Relaxed structures from a DFT study of an adlayer of BH on Ru(10-15)

They can include metastable forms and reference structures, such as a clean host or a free molecule. Learned potentials proposed many of the starting structures, and made any amorphous part.

A slab (B20H20Ru80), relaxed in rev-vdW-DF2 with the first 40 atoms held:
120
Lattice="12.5651 0 0 -1.1695 10.7792 0 0 0 25" pbc="T T F"
Ru 6.883 0.747 6
Ru 6.591 3.442 6
Ru 6.299 6.136 6
Ru 6.006 8.831 6
Ru 0.308 0.034 6.134
Ru 0.016 2.728 6.134
Ru -0.276 5.423 6.134
Ru -0.569 8.118 6.134
Ru 4.544 1.856 6.803
Ru 4.252 4.551 6.803
Ru 3.96 7.246 6.803
Ru 3.667 9.941 6.803
Ru 10.535 1.143 6.937
Ru 10.242 3.838 6.937
Ru 9.95 6.533 6.937
Ru 9.657 9.227 6.937
Ru 2.498 0.271 7.607
Ru 2.205 2.966 7.607
Ru 1.913 5.661 7.607
Ru 1.621 8.355 7.607
Ru 8.196 2.252 7.741
Ru 7.903 4.947 7.741
Ru 7.611 7.642 7.741
Ru 7.318 10.337 7.741
Ru 0.159 1.381 8.411
Ru -0.134 4.075 8.411
Ru -0.426 6.77 8.411
Ru -0.718 9.465 8.411
Ru 6.149 0.667 8.544
Ru 5.857 3.362 8.544
Ru 5.564 6.057 8.544
Ru 5.272 8.752 8.544
Ru 10.385 2.49 9.214
Ru 10.092 5.185 9.214
Ru 9.8 7.88 9.214
Ru 9.508 10.574 9.214
Ru 3.81 1.777 9.348
Ru 3.518 4.471 9.348
Ru 3.225 7.166 9.348
Ru 2.933 9.861 9.348
Ru 8.298 0.907 9.98
Ru 7.999 3.594 9.986
Ru 7.714 6.285 9.976
Ru 7.41 8.985 9.971
Ru 1.459 2.887 10.141
Ru 1.759 0.181 10.157
Ru 1.17 5.589 10.166
Ru 0.879 8.274 10.168
Ru 6.021 2.011 10.829
Ru 5.727 4.716 10.83
Ru 5.451 7.389 10.812
Ru 5.154 10.121 10.813
Ru 11.946 1.297 10.88
Ru 11.656 3.985 10.91
Ru 11.386 6.688 10.906
Ru 11.097 9.385 10.949
Ru 3.912 0.437 11.644
Ru 3.331 5.799 11.645
Ru 9.032 7.814 11.647
Ru 3.036 8.513 11.628
Ru 8.743 10.478 11.648
Ru 9.635 2.416 11.663
Ru 3.626 3.12 11.691
Ru 9.342 5.093 11.662
Ru 1.558 1.529 12.42
Ru 1.259 4.227 12.434
Ru 1.006 6.898 12.517
Ru 0.702 9.649 12.51
Ru 6.771 8.912 12.558
Ru 7.39 3.528 12.686
Ru 7.814 0.857 12.876
Ru 7.229 6.226 12.874
Ru 11.766 2.641 13.245
Ru 11.455 5.318 13.24
B 10.111 1.079 13.288
B 9.505 6.508 13.278
Ru 4.839 7.311 13.316
Ru 11.128 8.03 13.261
Ru 4.544 10.062 13.318
Ru 10.85 10.719 13.254
B 3.312 1.738 13.399
Ru 5.403 1.914 13.399
B 9.812 3.783 13.384
B 3.027 4.409 13.393
Ru 5.107 4.676 13.398
B 9.173 9.178 13.352
B 2.756 7.583 13.609
B 2.567 9.36 13.612
H 9.074 0.863 14.137
H 8.458 6.495 14.138
H 1.711 6.881 14.111
H 1.43 9.854 14.092
B 0.641 1.428 14.369
B 7.275 2.306 14.437
B 0.241 4.109 14.434
B 7.02 4.697 14.436
H 3.914 1.78 14.544
H 3.616 4.49 14.542
B -0.174 6.779 14.464
H 8.686 9.138 14.53
B -0.516 9.502 14.517
H 9.428 3.733 14.602
B 6.521 0.634 14.732
B 5.921 6.167 14.731
B 3.623 8.569 14.747
B 5.498 8.773 14.681
B 10.844 3.894 14.8
B 10.151 9.28 14.788
H 1.061 1.462 15.49
H 7.8 2.481 15.499
H 0.774 4.177 15.504
H 7.572 4.641 15.497
H 0.236 6.84 15.588
H 0.017 9.545 15.588
H 6.173 8.845 15.665
H 6.695 0.436 15.9
H 6.05 6.397 15.899
H 3.494 8.554 15.945
H 10.774 3.892 15.995
H 10.02 9.267 15.978

A slab (B20H20Ru80), relaxed in rev-vdW-DF2 with the first 40 atoms held:
120
Lattice="12.5651 0 0 -1.1695 10.7792 0 0 0 25" pbc="T T F"
Ru 6.883 0.747 6
Ru 6.591 3.442 6
Ru 6.299 6.136 6
Ru 6.006 8.831 6
Ru 0.308 0.034 6.134
Ru 0.016 2.728 6.134
Ru -0.276 5.423 6.134
Ru -0.569 8.118 6.134
Ru 4.544 1.856 6.803
Ru 4.252 4.551 6.803
Ru 3.96 7.246 6.803
Ru 3.667 9.941 6.803
Ru 10.535 1.143 6.937
Ru 10.242 3.838 6.937
Ru 9.95 6.533 6.937
Ru 9.657 9.227 6.937
Ru 2.498 0.271 7.607
Ru 2.205 2.966 7.607
Ru 1.913 5.661 7.607
Ru 1.621 8.355 7.607
Ru 8.196 2.252 7.741
Ru 7.903 4.947 7.741
Ru 7.611 7.642 7.741
Ru 7.318 10.337 7.741
Ru 0.159 1.381 8.411
Ru -0.134 4.075 8.411
Ru -0.426 6.77 8.411
Ru -0.718 9.465 8.411
Ru 6.149 0.667 8.544
Ru 5.857 3.362 8.544
Ru 5.564 6.057 8.544
Ru 5.272 8.752 8.544
Ru 10.385 2.49 9.214
Ru 10.092 5.185 9.214
Ru 9.8 7.88 9.214
Ru 9.508 10.574 9.214
Ru 3.81 1.777 9.348
Ru 3.518 4.471 9.348
Ru 3.225 7.166 9.348
Ru 2.933 9.861 9.348
Ru 8.3 0.903 9.966
Ru 8.008 3.604 9.999
Ru 7.708 6.287 9.985
Ru 7.442 8.983 9.966
Ru 1.75 0.181 10.167
Ru 1.457 2.87 10.155
Ru 1.162 5.597 10.161
Ru 0.863 8.27 10.184
Ru 6.022 2.022 10.831
Ru 5.753 4.72 10.848
Ru 5.138 10.075 10.829
Ru 12 1.307 10.909
Ru 11.668 3.99 10.925
Ru 11.403 6.69 10.916
Ru 5.402 7.381 10.893
Ru 11.116 9.384 10.923
Ru 3.923 0.398 11.607
Ru 3.587 3.111 11.61
Ru 3.314 5.782 11.574
Ru 3.026 8.484 11.57
Ru 9.633 2.395 11.671
Ru 9.29 5.121 11.694
Ru 9.04 7.8 11.678
Ru 8.779 10.521 11.68
Ru 1.278 4.211 12.402
Ru 1.619 1.552 12.454
Ru 1.077 6.917 12.517
Ru 6.873 9.016 12.549
Ru 7.595 0.77 12.554
Ru 0.764 9.637 12.584
Ru 7.008 6.261 12.802
Ru 7.422 3.432 12.882
Ru 5.264 1.858 13.287
Ru 11.71 2.667 13.269
Ru 4.993 4.484 13.349
Ru 11.363 5.303 13.265
Ru 11.136 8.027 13.301
Ru 4.411 9.896 13.27
Ru 10.883 10.738 13.298
B 10.103 1.091 13.367
B 9.703 3.785 13.361
B 9.39 6.496 13.404
B 9.168 9.192 13.384
B 2.837 5.151 13.603
B 3.56 0.006 13.686
B 2.472 8.953 13.674
Ru 3.735 7.233 13.874
B 5.739 7.944 13.91
H 1.853 4.422 14.091
H 8.709 3.698 14.218
H 8.392 6.384 14.218
H 8.187 9.129 14.185
B 0.53 1.514 14.377
B 7.075 1.753 14.377
B -0.052 6.76 14.392
B 5.601 6.165 14.471
B -0.309 9.51 14.463
H 9.661 1.047 14.565
H 3.488 0.727 14.679
B 6.131 3.308 14.693
B 11.112 1.234 14.802
B 11.028 3.898 14.786
B 10.695 6.572 14.812
H 2.587 8.098 14.82
B 10.415 9.336 14.817
B 3.917 5.355 14.962
H 6.196 8.331 15.204
H 7.62 1.434 15.402
H 1.133 1.583 15.413
H 0.512 6.802 15.454
B 5.264 7.498 15.558
H 0.156 9.537 15.57
H 5.982 6.362 15.746
H 6.308 3.528 15.862
H 11.018 1.206 15.992
H 10.764 3.884 15.952
H 10.351 6.556 15.956
H 10.051 9.289 15.953
H 3.794 5.078 16.121
H 4.841 7.813 16.625

A slab (B20H20Ru80), relaxed in rev-vdW-DF2 with the first 40 atoms held:
120
Lattice="12.5651 0 0 -1.1695 10.7792 0 0 0 25" pbc="T T F"
Ru 6.883 0.747 6
Ru 6.591 3.442 6
Ru 6.299 6.136 6
Ru 6.006 8.831 6
Ru 0.308 0.034 6.134
Ru 0.016 2.728 6.134
Ru -0.276 5.423 6.134
Ru -0.569 8.118 6.134
Ru 4.544 1.856 6.803
Ru 4.252 4.551 6.803
Ru 3.96 7.246 6.803
Ru 3.667 9.941 6.803
Ru 10.535 1.143 6.937
Ru 10.242 3.838 6.937
Ru 9.95 6.533 6.937
Ru 9.657 9.227 6.937
Ru 2.498 0.271 7.607
Ru 2.205 2.966 7.607
Ru 1.913 5.661 7.607
Ru 1.621 8.355 7.607
Ru 8.196 2.252 7.741
Ru 7.903 4.947 7.741
Ru 7.611 7.642 7.741
Ru 7.318 10.337 7.741
Ru 0.159 1.381 8.411
Ru -0.134 4.075 8.411
Ru -0.426 6.77 8.411
Ru -0.718 9.465 8.411
Ru 6.149 0.667 8.544
Ru 5.857 3.362 8.544
Ru 5.564 6.057 8.544
Ru 5.272 8.752 8.544
Ru 10.385 2.49 9.214
Ru 10.092 5.185 9.214
Ru 9.8 7.88 9.214
Ru 9.508 10.574 9.214
Ru 3.81 1.777 9.348
Ru 3.518 4.471 9.348
Ru 3.225 7.166 9.348
Ru 2.933 9.861 9.348
Ru 8.306 0.907 9.96
Ru 7.996 3.594 9.988
Ru 7.715 6.283 9.979
Ru 7.408 8.986 9.971
Ru 1.459 2.888 10.141
Ru 1.748 0.179 10.151
Ru 1.172 5.589 10.17
Ru 0.876 8.273 10.168
Ru 6.03 2.013 10.835
Ru 5.448 7.387 10.813
Ru 5.152 10.119 10.826
Ru 11.943 1.297 10.878
Ru 11.66 3.989 10.91
Ru 5.734 4.714 10.854
Ru 11.383 6.686 10.908
Ru 11.095 9.386 10.947
Ru 3.882 0.423 11.626
Ru 9.029 7.818 11.643
Ru 3.035 8.516 11.629
Ru 8.745 10.481 11.644
Ru 9.626 2.418 11.657
Ru 3.627 3.126 11.681
Ru 9.34 5.089 11.659
Ru 3.339 5.793 11.659
Ru 1.55 1.525 12.417
Ru 1.267 4.23 12.442
Ru 1.001 6.897 12.523
Ru 0.689 9.65 12.512
Ru 6.768 8.909 12.55
Ru 7.766 0.852 12.729
Ru 7.379 3.517 12.707
Ru 7.226 6.236 12.867
Ru 11.754 2.638 13.238
Ru 11.444 5.314 13.243
B 10.055 1.09 13.295
B 9.51 6.51 13.266
Ru 4.838 7.32 13.325
Ru 11.121 8.032 13.259
Ru 4.528 10.073 13.325
Ru 10.833 10.724 13.256
B 3.299 1.701 13.391
Ru 5.39 1.905 13.36
B 9.794 3.764 13.389
B 3.052 4.423 13.395
B 9.159 9.187 13.352
Ru 5.145 4.654 13.495
B 2.754 7.58 13.607
B 2.552 9.358 13.612
H 8.983 0.968 14.097
H 8.46 6.552 14.109
H 1.708 6.877 14.112
H 1.413 9.844 14.096
B 0.627 1.435 14.366
B 0.228 4.099 14.433
H 3.9 1.729 14.53
B 7.128 4.792 14.474
B -0.179 6.777 14.461
H 8.668 9.134 14.525
B -0.531 9.508 14.517
B 6.698 0.694 14.602
H 9.407 3.686 14.602
H 3.605 4.499 14.565
B 6.32 3.151 14.705
B 5.94 6.26 14.748
B 5.471 8.81 14.703
B 10.837 3.885 14.799
B 3.607 8.572 14.755
B 10.142 9.281 14.787
H 1.05 1.468 15.486
H 0.764 4.167 15.502
H 7.789 4.878 15.471
H 0.228 6.838 15.586
H 0.003 9.553 15.588
H 7.106 0.686 15.727
H 6.154 8.897 15.681
H 6.485 3.013 15.886
H 6.096 6.463 15.918
H 10.762 3.883 15.994
H 3.47 8.549 15.952
H 10.006 9.265 15.976

A slab (B24H24Ru80), relaxed in rev-vdW-DF2 with the first 40 atoms held:
128
Lattice="12.5651 0 0 -1.1695 10.7792 0 0 0 25" pbc="T T F"
Ru 6.883 0.747 6
Ru 6.591 3.442 6
Ru 6.299 6.136 6
Ru 6.006 8.831 6
Ru 0.308 0.034 6.134
Ru 0.016 2.728 6.134
Ru -0.276 5.423 6.134
Ru -0.569 8.118 6.134
Ru 4.544 1.856 6.803
Ru 4.252 4.551 6.803
Ru 3.96 7.246 6.803
Ru 3.667 9.941 6.803
Ru 10.535 1.143 6.937
Ru 10.242 3.838 6.937
Ru 9.95 6.533 6.937
Ru 9.657 9.227 6.937
Ru 2.498 0.271 7.607
Ru 2.205 2.966 7.607
Ru 1.913 5.661 7.607
Ru 1.621 8.355 7.607
Ru 8.196 2.252 7.741
Ru 7.903 4.947 7.741
Ru 7.611 7.642 7.741
Ru 7.318 10.337 7.741
Ru 0.159 1.381 8.411
Ru -0.134 4.075 8.411
Ru -0.426 6.77 8.411
Ru -0.718 9.465 8.411
Ru 6.149 0.667 8.544
Ru 5.857 3.362 8.544
Ru 5.564 6.057 8.544
Ru 5.272 8.752 8.544
Ru 10.385 2.49 9.214
Ru 10.092 5.185 9.214
Ru 9.8 7.88 9.214
Ru 9.508 10.574 9.214
Ru 3.81 1.777 9.348
Ru 3.518 4.471 9.348
Ru 3.225 7.166 9.348
Ru 2.933 9.861 9.348
Ru 8.297 0.899 9.974
Ru 8.02 3.601 9.965
Ru 7.722 6.297 9.974
Ru 7.424 8.98 10.005
Ru 1.445 2.889 10.134
Ru 1.741 0.192 10.174
Ru 1.158 5.587 10.169
Ru 0.851 8.275 10.162
Ru 6.002 2.012 10.795
Ru 5.708 4.705 10.787
Ru 5.435 7.407 10.814
Ru 11.989 1.296 10.917
Ru 11.707 3.994 10.911
Ru 11.41 6.714 10.925
Ru 11.114 9.373 10.93
Ru 5.119 10.09 10.854
Ru 3.621 3.119 11.524
Ru 3.336 5.822 11.545
Ru 3.919 0.406 11.55
Ru 3.06 8.518 11.58
Ru 9.565 2.417 11.706
Ru 9.304 5.095 11.727
Ru 9.054 7.78 11.726
Ru 8.706 10.512 11.692
Ru 7.299 3.521 12.628
Ru 7.594 0.852 12.66
Ru 1.725 1.588 12.653
Ru 1.461 4.245 12.672
Ru 7.017 6.188 12.651
Ru 1.192 6.905 12.846
Ru 0.792 9.731 12.782
Ru 6.892 8.932 12.996
Ru 11.796 2.65 13.206
Ru 11.524 5.335 13.197
Ru 10.847 10.729 13.238
Ru 4.827 4.599 13.346
Ru 11.187 8.042 13.295
B 9.216 9.182 13.305
B 10.117 1.124 13.369
Ru 5.125 1.917 13.352
B 9.866 3.828 13.369
B 9.467 6.47 13.431
Ru 4.675 7.311 13.353
Ru 4.287 9.947 13.484
B 2.441 8.592 13.569
B 3.424 0.46 13.721
B 3.125 3.051 13.739
B 2.913 5.823 13.762
H 8.225 9.072 14.201
B 7.014 2.184 14.298
B 6.718 4.738 14.301
B 1.249 0.473 14.374
B 0.948 2.855 14.357
B 0.816 5.278 14.388
B 6.576 7.264 14.414
B 0.804 8.312 14.438
B 6.209 10.472 14.419
H 9.706 1.134 14.607
H 9.467 3.761 14.613
H 9.111 6.463 14.583
B -0.29 6.728 14.63
H 3.226 9.025 14.583
B -0.641 9.569 14.66
B 11.094 1.236 14.76
B 10.854 3.916 14.75
B 5.526 8.755 14.802
B 4.203 5.884 14.943
H 3.347 0.346 15.018
B 4.696 0.598 14.963
H 3.041 3.049 15.044
B 4.402 3.199 14.951
H 2.845 5.828 15.069
H 7.387 2.275 15.435
H 7.101 4.743 15.437
H 1.488 0.69 15.531
H 1.122 2.878 15.54
H 1.08 5.098 15.546
H 7.057 7.052 15.49
H 6.642 10.761 15.501
H 1.218 8.376 15.572
H -0.468 6.806 15.817
H 11.186 1.191 15.949
H 10.951 4.022 15.934
H -0.771 9.464 15.851
H 5.519 8.729 16.001
H 4.877 0.563 16.146
H 4.6 3.236 16.13
H 4.444 6.001 16.109

A slab (B24H24Ru80), relaxed in rev-vdW-DF2 with the first 40 atoms held:
128
Lattice="12.5651 0 0 -1.1695 10.7792 0 0 0 25" pbc="T T F"
Ru 6.883 0.747 6
Ru 6.591 3.442 6
Ru 6.299 6.136 6
Ru 6.006 8.831 6
Ru 0.308 0.034 6.134
Ru 0.016 2.728 6.134
Ru -0.276 5.423 6.134
Ru -0.569 8.118 6.134
Ru 4.544 1.856 6.803
Ru 4.252 4.551 6.803
Ru 3.96 7.246 6.803
Ru 3.667 9.941 6.803
Ru 10.535 1.143 6.937
Ru 10.242 3.838 6.937
Ru 9.95 6.533 6.937
Ru 9.657 9.227 6.937
Ru 2.498 0.271 7.607
Ru 2.205 2.966 7.607
Ru 1.913 5.661 7.607
Ru 1.621 8.355 7.607
Ru 8.196 2.252 7.741
Ru 7.903 4.947 7.741
Ru 7.611 7.642 7.741
Ru 7.318 10.337 7.741
Ru 0.159 1.381 8.411
Ru -0.134 4.075 8.411
Ru -0.426 6.77 8.411
Ru -0.718 9.465 8.411
Ru 6.149 0.667 8.544
Ru 5.857 3.362 8.544
Ru 5.564 6.057 8.544
Ru 5.272 8.752 8.544
Ru 10.385 2.49 9.214
Ru 10.092 5.185 9.214
Ru 9.8 7.88 9.214
Ru 9.508 10.574 9.214
Ru 3.81 1.777 9.348
Ru 3.518 4.471 9.348
Ru 3.225 7.166 9.348
Ru 2.933 9.861 9.348
Ru 8.31 0.901 9.973
Ru 8.005 3.595 10.007
Ru 7.717 6.286 9.999
Ru 7.429 8.988 9.977
Ru 1.755 0.183 10.145
Ru 1.465 2.884 10.131
Ru 1.176 5.591 10.149
Ru 0.872 8.273 10.158
Ru 6.028 2.019 10.832
Ru 5.727 4.71 10.825
Ru 5.445 7.405 10.813
Ru 5.147 10.106 10.783
Ru 11.955 1.305 10.893
Ru 11.66 3.991 10.898
Ru 11.385 6.685 10.924
Ru 11.088 9.381 10.918
Ru 3.902 0.446 11.626
Ru 3.03 8.492 11.608
Ru 9.638 2.406 11.682
Ru 3.646 3.115 11.676
Ru 9.346 5.097 11.679
Ru 3.35 5.811 11.652
Ru 9.052 7.804 11.675
Ru 8.754 10.494 11.683
Ru 1.59 1.533 12.409
Ru 1.297 4.233 12.407
Ru 1.019 6.894 12.497
Ru 0.709 9.65 12.484
Ru 6.803 8.946 12.632
Ru 7.694 0.828 12.659
Ru 7.424 3.517 12.781
Ru 7.164 6.225 12.758
Ru 11.802 2.644 13.268
Ru 11.481 5.319 13.282
Ru 11.163 8.032 13.308
Ru 4.473 10.047 13.271
Ru 10.901 10.74 13.274
B 10.101 1.089 13.364
B 3.338 1.701 13.392
B 9.799 3.775 13.379
B 3.044 4.413 13.381
B 9.486 6.477 13.365
Ru 4.85 7.352 13.403
B 9.187 9.204 13.35
Ru 5.422 1.907 13.456
Ru 5.124 4.657 13.46
B 2.761 7.574 13.588
B 2.517 9.328 13.582
H 1.765 6.807 14.063
H 1.375 9.85 14.071
B 6.838 7.694 14.334
B 0.672 1.444 14.383
B 7.476 2.051 14.38
B 0.386 4.121 14.382
B 7.147 4.881 14.411
H 3.635 4.514 14.542
B -0.128 6.785 14.492
B -0.427 9.518 14.493
H 9.725 1.046 14.597
H 3.917 1.718 14.553
H 9.452 3.722 14.623
H 9.12 6.405 14.603
H 8.785 9.213 14.577
B 6.601 0.458 14.658
B 11.126 1.224 14.784
B 6.149 3.338 14.82
B 10.839 3.877 14.792
B 5.818 6.149 14.824
B 10.492 6.572 14.792
B 3.535 8.589 14.756
B 5.406 8.96 14.776
B 10.179 9.313 14.782
H 7.5 7.733 15.336
H 8.114 2.2 15.39
H 7.763 4.94 15.446
H 1.131 1.482 15.488
H 0.844 4.181 15.486
H 0.375 6.853 15.576
H 0.066 9.562 15.583
H 6.785 0.418 15.843
H 3.357 8.581 15.945
H 5.805 9.039 15.898
H 11.084 1.212 15.979
H 6.099 3.344 16.02
H 10.813 3.884 15.987
H 5.801 6.17 16.025
H 10.423 6.569 15.988
H 10.098 9.302 15.977

A slab (B24H24Ru80), relaxed in rev-vdW-DF2 with the first 40 atoms held:
128
Lattice="12.5651 0 0 -1.1695 10.7792 0 0 0 25" pbc="T T F"
Ru 6.883 0.747 6
Ru 6.591 3.442 6
Ru 6.299 6.136 6
Ru 6.006 8.831 6
Ru 0.308 0.034 6.134
Ru 0.016 2.728 6.134
Ru -0.276 5.423 6.134
Ru -0.569 8.118 6.134
Ru 4.544 1.856 6.803
Ru 4.252 4.551 6.803
Ru 3.96 7.246 6.803
Ru 3.667 9.941 6.803
Ru 10.535 1.143 6.937
Ru 10.242 3.838 6.937
Ru 9.95 6.533 6.937
Ru 9.657 9.227 6.937
Ru 2.498 0.271 7.607
Ru 2.205 2.966 7.607
Ru 1.913 5.661 7.607
Ru 1.621 8.355 7.607
Ru 8.196 2.252 7.741
Ru 7.903 4.947 7.741
Ru 7.611 7.642 7.741
Ru 7.318 10.337 7.741
Ru 0.159 1.381 8.411
Ru -0.134 4.075 8.411
Ru -0.426 6.77 8.411
Ru -0.718 9.465 8.411
Ru 6.149 0.667 8.544
Ru 5.857 3.362 8.544
Ru 5.564 6.057 8.544
Ru 5.272 8.752 8.544
Ru 10.385 2.49 9.214
Ru 10.092 5.185 9.214
Ru 9.8 7.88 9.214
Ru 9.508 10.574 9.214
Ru 3.81 1.777 9.348
Ru 3.518 4.471 9.348
Ru 3.225 7.166 9.348
Ru 2.933 9.861 9.348
Ru 8.301 0.898 9.973
Ru 8.016 3.601 9.975
Ru 7.717 6.295 9.976
Ru 7.43 8.981 10.002
Ru 1.443 2.881 10.137
Ru 1.735 0.181 10.177
Ru 1.158 5.582 10.164
Ru 0.835 8.271 10.156
Ru 6.001 2.014 10.789
Ru 5.714 4.714 10.804
Ru 5.412 7.403 10.845
Ru 5.116 10.093 10.833
Ru 12 1.289 10.936
Ru 11.704 3.997 10.918
Ru 11.414 6.692 10.916
Ru 11.122 9.386 10.948
Ru 3.913 0.408 11.546
Ru 3.616 3.121 11.525
Ru 3.332 5.826 11.541
Ru 3.031 8.513 11.54
Ru 9.569 2.409 11.705
Ru 9.292 5.096 11.721
Ru 9.055 7.779 11.711
Ru 8.726 10.512 11.7
Ru 7.591 0.834 12.667
Ru 1.738 1.565 12.664
Ru 7.296 3.518 12.653
Ru 1.456 4.232 12.66
Ru 7.028 6.204 12.694
Ru 1.157 6.88 12.829
Ru 6.832 8.921 12.814
Ru 0.871 9.703 12.859
Ru 11.799 2.653 13.209
Ru 11.492 5.333 13.215
Ru 5.113 1.919 13.345
Ru 4.82 4.611 13.349
Ru 11.173 8.008 13.303
Ru 10.853 10.732 13.339
B 10.108 1.129 13.378
B 9.841 3.816 13.364
B 9.462 6.46 13.441
Ru 4.568 7.325 13.381
B 9.145 9.153 13.361
Ru 4.297 10.003 13.38
B 2.541 8.46 13.575
B 3.496 0.346 13.785
B 3.117 3.065 13.751
B 2.893 5.785 13.774
H 8.065 9.038 14.148
B 7.009 2.141 14.305
B 0.983 2.847 14.342
B 6.697 4.752 14.319
B 1.309 0.445 14.407
B 0.784 5.243 14.381
B 6.413 7.443 14.372
B 6.145 10.332 14.36
H 8.908 6.402 14.517
B 0.906 8.249 14.474
H 3.626 8.563 14.506
H 9.686 1.159 14.615
H 9.439 3.738 14.608
B -0.312 6.723 14.658
B -0.548 9.498 14.702
B 11.069 1.323 14.785
B 10.821 3.905 14.755
B 10.216 9.236 14.798
B 4.784 0.553 14.961
B 4.407 3.205 14.95
B 4.189 5.878 14.958
H 3.424 0.338 15.086
H 3.048 3.056 15.057
H 2.817 5.793 15.075
H 7.377 2.198 15.448
H 1.534 0.742 15.548
H 1.125 2.868 15.53
H 7.078 4.802 15.456
H 1.047 5.059 15.536
H 6.781 7.449 15.514
H 6.502 10.388 15.506
H 1.424 8.241 15.566
H 10.907 4.007 15.94
H -0.387 6.783 15.856
H 9.752 9.158 15.899
H -0.412 9.464 15.9
H 11.136 1.287 15.976
H 5.037 0.513 16.13
H 4.619 3.224 16.127
H 4.421 5.968 16.129

A slab (B24H24Ru80), relaxed in rev-vdW-DF2 with the first 40 atoms held:
128
Lattice="12.5651 0 0 -1.1695 10.7792 0 0 0 25" pbc="T T F"
Ru 6.883 0.747 6
Ru 6.591 3.442 6
Ru 6.299 6.136 6
Ru 6.006 8.831 6
Ru 0.308 0.034 6.134
Ru 0.016 2.728 6.134
Ru -0.276 5.423 6.134
Ru -0.569 8.118 6.134
Ru 4.544 1.856 6.803
Ru 4.252 4.551 6.803
Ru 3.96 7.246 6.803
Ru 3.667 9.941 6.803
Ru 10.535 1.143 6.937
Ru 10.242 3.838 6.937
Ru 9.95 6.533 6.937
Ru 9.657 9.227 6.937
Ru 2.498 0.271 7.607
Ru 2.205 2.966 7.607
Ru 1.913 5.661 7.607
Ru 1.621 8.355 7.607
Ru 8.196 2.252 7.741
Ru 7.903 4.947 7.741
Ru 7.611 7.642 7.741
Ru 7.318 10.337 7.741
Ru 0.159 1.381 8.411
Ru -0.134 4.075 8.411
Ru -0.426 6.77 8.411
Ru -0.718 9.465 8.411
Ru 6.149 0.667 8.544
Ru 5.857 3.362 8.544
Ru 5.564 6.057 8.544
Ru 5.272 8.752 8.544
Ru 10.385 2.49 9.214
Ru 10.092 5.185 9.214
Ru 9.8 7.88 9.214
Ru 9.508 10.574 9.214
Ru 3.81 1.777 9.348
Ru 3.518 4.471 9.348
Ru 3.225 7.166 9.348
Ru 2.933 9.861 9.348
Ru 8.313 0.905 9.973
Ru 8.007 3.595 10.009
Ru 7.735 6.292 9.974
Ru 7.428 8.983 9.973
Ru 1.757 0.184 10.148
Ru 1.465 2.88 10.128
Ru 1.172 5.596 10.15
Ru 0.87 8.273 10.159
Ru 6.022 2.02 10.827
Ru 5.725 4.704 10.845
Ru 5.426 7.397 10.826
Ru 5.155 10.101 10.783
Ru 11.956 1.306 10.893
Ru 11.658 3.988 10.896
Ru 11.391 6.684 10.924
Ru 11.086 9.384 10.918
Ru 3.914 0.446 11.637
Ru 3.336 5.796 11.64
Ru 3.027 8.501 11.608
Ru 9.64 2.41 11.686
Ru 3.67 3.128 11.673
Ru 9.351 5.104 11.68
Ru 9.043 7.81 11.687
Ru 8.743 10.477 11.694
Ru 1.59 1.534 12.412
Ru 1.29 4.232 12.397
Ru 1.026 6.895 12.503
Ru 6.767 8.932 12.538
Ru 0.708 9.658 12.489
Ru 7.101 6.225 12.612
Ru 7.689 0.834 12.655
Ru 7.433 3.53 12.779
Ru 11.803 2.641 13.267
Ru 11.486 5.319 13.285
B 9.514 6.496 13.34
Ru 11.174 8.032 13.309
Ru 4.521 10.06 13.283
Ru 10.889 10.736 13.281
B 10.098 1.085 13.366
B 3.345 1.719 13.382
B 9.8 3.78 13.377
B 3.031 4.371 13.363
Ru 4.784 7.38 13.439
B 9.194 9.181 13.362
Ru 5.431 1.931 13.478
Ru 5.09 4.681 13.614
B 2.718 7.659 13.611
B 2.534 9.42 13.558
H 1.748 6.876 14.092
H 1.372 9.912 14.06
B 0.669 1.44 14.383
B 7.477 2.065 14.38
B 0.392 4.118 14.378
B 7.231 4.908 14.366
H 3.924 1.722 14.549
B 6.237 6.336 14.547
B -0.125 6.782 14.494
H 8.715 9.145 14.544
B -0.41 9.52 14.487
H 9.72 1.056 14.599
H 9.462 3.712 14.623
H 3.607 4.36 14.564
H 9.112 6.438 14.569
B 6.604 0.483 14.682
B 5.425 8.902 14.739
B 11.119 1.231 14.787
B 10.841 3.874 14.791
B 10.486 6.573 14.786
B 3.533 8.694 14.767
B 10.198 9.304 14.788
B 6.155 3.353 14.879
B 4.754 6.188 15.238
H 8.128 2.206 15.382
H 7.836 4.895 15.415
H 1.127 1.475 15.489
H 0.851 4.175 15.483
H 0.363 6.848 15.586
H 0.077 9.564 15.581
H 6.087 8.891 15.737
H 6.046 6.427 15.823
H 6.797 0.383 15.862
H 11.079 1.218 15.981
H 10.816 3.883 15.986
H 10.399 6.566 15.981
H 3.34 8.719 15.954
H 10.079 9.292 15.978
H 6.179 3.35 16.08
H 4.064 6.116 16.203
